Relaxed surfaces of ZnBeSe2 (I-42d)

Miller indices refer to the conventional cell with roughly a = 5.4 Å, c = 10.7 Å. A slab's termination, or an adsorbate's site, needn't be the most stable one. Unless it was free, the lattice is the bulk crystal's, which may come from another functional.

A (110) slab (6 Be, 12 Se and 6 Zn atoms), relaxed in r2SCAN:
24
Lattice="6.5915 0 0 -2.1116 6.2442 0 0 0 23.7881" pbc="T T F"
Se 2.372 5.551 6.83
Se -0.093 2.255 7.077
Zn 2 3.307 7.525
Be 6.328 0.147 7.55
Be -0.997 3.074 8.942
Se -1.025 5.337 8.885
Zn 1.274 6.195 8.909
Se 3.468 2.378 9.175
Se 0.159 2.41 10.796
Be 2.305 3.077 10.977
Se 2.26 5.329 11.012
Zn -2.045 6.211 10.958
Se 3.315 2.207 12.776
Zn -0.989 3.089 12.831
Be 1.249 6.199 12.812
Se -0.897 5.532 12.992
Se 2.412 5.5 14.613
Be -2.053 6.197 14.846
Se 0.03 2.215 14.903
Zn 2.329 3.073 14.879
Be 5.272 3.269 16.238
Zn 3.056 0.185 16.263
Se -1.148 5.377 16.711
Se 3.427 2.429 16.958

A (102) slab (12 Be, 24 Se and 12 Zn atoms), relaxed in r2SCAN:
48
Lattice="5.4341 0 0 0 15.2595 0 0 0 23.7162" pbc="T T F"
Se 4.134 2.093 6.828
Se 4.252 5.723 6.943
Se 3.888 13.34 6.965
Se 4.007 9.341 7.085
Zn 5.122 0.037 7.505
Be 5.147 3.858 7.548
Zn 5.118 11.39 7.544
Be 5.145 7.582 7.59
Zn 2.83 1.894 8.88
Zn 2.801 5.704 8.896
Se 1.409 7.709 8.923
Be 2.777 9.494 8.932
Be 2.811 13.317 8.911
Se 1.283 3.793 9.038
Se 1.597 11.409 8.989
Se 1.464 15.123 9.108
Se 4.151 13.416 10.76
Se 4.314 1.852 10.868
Be 0.072 3.763 10.945
Se 3.964 9.483 10.888
Zn 0.083 11.382 10.936
Be 0.086 15.206 10.916
Se 4.127 5.541 10.987
Zn 0.056 7.569 10.97
Zn 2.773 1.83 12.747
Se 1.41 3.858 12.729
Be 2.789 5.636 12.771
Se 1.597 7.547 12.848
Be 2.804 9.452 12.8
Zn 2.8 13.276 12.781
Se 1.247 15.175 12.828
Se 1.434 11.242 12.956
Se 4.181 9.535 14.608
Se 4 5.605 14.678
Se 4.314 13.249 14.727
Se 4.126 1.689 14.793
Zn 0.084 3.694 14.82
Zn 0.113 7.505 14.836
Be 0.094 11.341 14.806
Be 0.06 15.164 14.784
Be 2.428 1.816 16.126
Be 2.43 5.541 16.169
Zn 2.405 9.361 16.212
Zn 2.401 13.268 16.173
Se 1.29 0.057 16.632
Se 1.535 3.676 16.773
Se 1.171 11.318 16.751
Se 1.417 7.305 16.889
